Relaxed surfaces of ScCo3C (Pm-3m)

Miller indices refer to the conventional cell with roughly a = 3.8 Å. A slab's termination, or an adsorbate's site, needn't be the most stable one. Unless it was free, the lattice is the bulk crystal's, which may come from another functional.

A (100) slab (3 C, 9 Co and 3 Sc atoms), relaxed in RPBE with the first 7 atoms held:
15
Lattice="3.836 0 0 0 3.836 0 0 0 24.4899" pbc="T T F"
Sc 0 0 6.103
Co 1.918 1.918 6.314
Co 1.918 0 8.089
Co 0 1.918 8.089
C 1.918 1.918 8.129
Sc 0 0 10.036
Co 1.918 1.918 10.036
Co 1.918 0 11.929
Co 0 1.918 11.929
C 1.918 1.918 11.967
Sc 0 0 13.88
Co 1.918 1.918 13.869
Co 1.918 0 15.69
Co 0 1.918 15.69
C 1.918 1.918 15.881

A (100) slab with H added as an adsorbate (12 C, 36 Co, 1 H and 12 Sc atoms), relaxed in RPBE with the first 32 atoms held:
61
Lattice="7.6719 0 0 0 7.6719 0 0 0 24.4899" pbc="T T F"
C 1.918 1.918 6.111
C 5.754 1.918 6.111
C 1.918 5.754 6.111
C 5.754 5.754 6.111
Co 1.918 0 6.293
Co 5.754 0 6.293
Co 0 1.918 6.293
Co 3.836 1.918 6.293
Co 1.918 3.836 6.293
Co 5.754 3.836 6.293
Co 0 5.754 6.293
Co 3.836 5.754 6.293
Sc 0 0 8.097
Sc 3.836 0 8.097
Co 1.918 1.918 8.122
Co 5.754 1.918 8.122
Sc 0 3.836 8.097
Sc 3.836 3.836 8.097
Co 1.918 5.754 8.122
Co 5.754 5.754 8.122
Co 1.918 0 10.036
Co 5.754 0 10.036
Co 0 1.918 10.036
C 1.918 1.918 10.036
Co 3.836 1.918 10.036
C 5.754 1.918 10.036
Co 1.918 3.836 10.036
Co 5.754 3.836 10.036
Co 0 5.754 10.036
C 1.918 5.754 10.036
Co 3.836 5.754 10.036
C 5.754 5.754 10.036
Co 1.918 1.914 11.927
Co 5.754 1.917 11.942
Co 1.918 5.748 11.94
Sc 3.843 3.841 11.969
Sc 7.665 3.841 11.969
Co 5.754 5.756 11.955
Sc 3.841 7.667 11.97
Sc 7.667 7.667 11.97
C 1.918 1.922 13.815
C 5.754 1.927 13.847
C 1.918 5.756 13.843
Co 1.918 0.008 13.905
Co 5.754 0.008 13.92
Co 0.003 1.922 13.897
Co 3.832 1.922 13.897
Co 1.918 3.83 13.882
Co 5.754 3.848 13.938
Co 3.838 5.759 13.927
C 5.754 5.767 13.882
Co 7.67 5.759 13.927
Co 5.754 1.9 15.649
Co 1.918 5.728 15.644
Co 1.918 1.981 15.668
Co 5.754 5.79 15.698
Sc 0.024 3.789 15.923
Sc 3.812 3.789 15.923
Sc 0.128 0.082 15.956
Sc 3.708 0.082 15.956
H 1.918 1.243 17.073

A (100) slab with H added as an adsorbate (12 C, 36 Co, 1 H and 12 Sc atoms), relaxed in RPBE with the first 32 atoms held:
61
Lattice="7.6719 0 0 0 7.6719 0 0 0 24.4899" pbc="T T F"
C 1.918 1.918 6.111
C 5.754 1.918 6.111
C 1.918 5.754 6.111
C 5.754 5.754 6.111
Co 1.918 0 6.293
Co 5.754 0 6.293
Co 0 1.918 6.293
Co 3.836 1.918 6.293
Co 1.918 3.836 6.293
Co 5.754 3.836 6.293
Co 0 5.754 6.293
Co 3.836 5.754 6.293
Sc 0 0 8.097
Sc 3.836 0 8.097
Co 1.918 1.918 8.122
Co 5.754 1.918 8.122
Sc 0 3.836 8.097
Sc 3.836 3.836 8.097
Co 1.918 5.754 8.122
Co 5.754 5.754 8.122
Co 1.918 0 10.036
Co 5.754 0 10.036
Co 0 1.918 10.036
C 1.918 1.918 10.036
Co 3.836 1.918 10.036
C 5.754 1.918 10.036
Co 1.918 3.836 10.036
Co 5.754 3.836 10.036
Co 0 5.754 10.036
C 1.918 5.754 10.036
Co 3.836 5.754 10.036
C 5.754 5.754 10.036
Co 1.914 1.914 11.926
Co 5.751 1.917 11.942
Co 1.917 5.751 11.942
Sc 3.841 3.841 11.968
Sc 7.666 3.839 11.969
Co 5.754 5.754 11.954
Sc 3.839 7.666 11.969
Sc 7.667 7.667 11.969
C 1.917 1.917 13.814
C 5.75 1.92 13.847
C 1.92 5.75 13.847
Co 1.918 0.004 13.903
Co 5.752 0.001 13.922
Co 0.004 1.918 13.903
Co 3.828 1.923 13.891
Co 1.923 3.828 13.891
Co 5.755 3.841 13.933
Co 0.001 5.752 13.922
Co 3.841 5.755 13.933
C 5.759 5.759 13.879
Co 5.74 1.907 15.648
Co 1.907 5.74 15.648
Co 1.949 1.949 15.671
Co 5.77 5.77 15.694
Sc 3.751 0.045 15.934
Sc 0.045 3.751 15.934
Sc 3.805 3.805 15.925
Sc 0.105 0.105 15.958
H 1.503 1.503 17.126
